Relaxed structures: Pnma Ru2Si(001) on R-3 CaSnO3(10-14)

2 cells of Ru2Si(001) on 1 of CaSnO3(10-14), with [100] along [1-210]; the film is strained by +4.6% and +1.7% in the plane and −2.9% along its normal. The learned potential PET-MAD placed the film on the substrate, for up to three pairs of terminations. DFT then relaxed up to 6 Å on each side of the interface, with the rest of the substrate held and the rest of the film rigid, and the same atoms of each slab alone.

The strained slab of Pnma Ru2Si(001) alone (32 Ru and 16 Si atoms), relaxed in r2SCAN+rVV10:
48
Lattice="5.5036 0 0 0 8.1387 0 0 0 25.92" pbc="T T F"
Ru 1.287 1.088 6.542
Ru 1.283 5.157 6.541
Si 4.258 1.09 6.691
Si 4.256 5.159 6.691
Ru 2.55 3.125 7.304
Ru 2.55 7.191 7.304
Ru 5.135 3.124 7.801
Ru 5.135 7.194 7.801
Si 0.895 1.091 8.78
Si 0.897 5.16 8.78
Ru 3.376 1.088 8.9
Ru 3.378 5.158 8.902
Ru 1.656 3.126 9.816
Ru 1.656 7.195 9.816
Si 4.098 3.121 10.043
Si 4.098 7.192 10.043
Ru 5.3 1.088 10.876
Ru 5.301 5.157 10.876
Ru 2.55 1.091 11.492
Ru 2.55 5.161 11.492
Si 1.31 3.103 12.277
Si 1.31 7.172 12.277
Ru 4.38 3.123 12.467
Ru 4.38 7.192 12.467
Ru 0.597 1.06 13.46
Ru 0.597 5.13 13.46
Si 3.668 1.082 13.65
Si 3.668 5.151 13.65
Ru 2.428 3.089 14.435
Ru 2.428 7.158 14.435
Ru 5.189 3.095 15.03
Ru 5.189 7.165 15.03
Si 0.894 1.06 15.88
Si 0.894 5.13 15.88
Ru 3.353 1.058 16.104
Ru 3.353 5.128 16.104
Ru 1.613 3.093 17.011
Ru 1.613 7.162 17.011
Si 4.106 3.093 17.114
Si 4.106 7.163 17.114
Ru 5.364 1.059 18.117
Ru 5.364 5.128 18.117
Ru 2.505 1.057 18.651
Ru 2.505 5.126 18.651
Si 0.671 3.094 19.22
Si 0.671 7.164 19.22
Ru 3.663 3.088 19.339
Ru 3.663 7.157 19.339
